Relaxed surfaces of Ti3ZnC2 (P63/mmc)

Miller indices refer to the conventional cell with roughly a = 3.1 Å, c = 18.6 Å. A slab's termination, or an adsorbate's site, needn't be the most stable one. Unless it was free, the lattice is the bulk crystal's, which may come from another functional.

A (0001) slab (4 C, 6 Ti and 2 Zn atoms), relaxed in RPBE with the first 7 atoms held:
12
Lattice="3.0964 0 0 -1.5482 2.6815 0 0 0 31.199" pbc="T T F"
C 1.548 0.894 10.747
Ti 0 0 12.056
C 0 1.788 13.364
Ti 1.548 0.894 14.437
Zn 0 0 16.762
Ti 1.548 0.894 19.086
C 0 1.788 20.159
Zn 0 0 7.48
Ti 0 1.788 9.675
Ti 0 0 21.453
C 1.548 0.894 22.793
Ti 0 1.788 23.815

A (0001) slab with O added as an adsorbate (12 C, 1 O, 18 Ti and 6 Zn atoms), relaxed in RPBE with the first 27 atoms held:
37
Lattice="0 5.3631 0 -4.6445 2.6815 0 0 0 31.199" pbc="T T F"
Zn 0 0 6.23
Zn -1.548 2.682 6.23
Zn -3.096 5.363 6.23
Ti -3.096 1.788 8.425
Ti 0 1.788 8.425
Ti -1.548 4.469 8.425
C -1.548 0.894 9.497
C -3.096 3.575 9.497
C 0 3.575 9.497
Ti 0 0 10.806
Ti -1.548 2.682 10.806
Ti -3.096 5.363 10.806
C -3.096 1.788 12.114
C 0 1.788 12.114
C -1.548 4.469 12.114
Ti -1.548 0.894 13.187
Ti -3.096 3.575 13.187
Ti 0 3.575 13.187
Zn 0 0 15.512
Zn -1.548 2.682 15.512
Zn -3.096 5.363 15.512
Ti -1.548 0.894 17.836
Ti -3.096 3.575 17.836
Ti 0 3.575 17.836
C -3.096 1.788 18.909
C 0 1.788 18.909
C -1.548 4.469 18.909
Ti 0 0 20.174
Ti -1.548 2.682 20.225
Ti -3.096 5.363 20.225
C -1.546 0.892 21.528
C -3.099 3.574 21.527
C 0 3.578 21.527
Ti 0 1.653 22.615
Ti -3.214 1.856 22.615
Ti -1.432 4.537 22.615
O 0 0 23.744
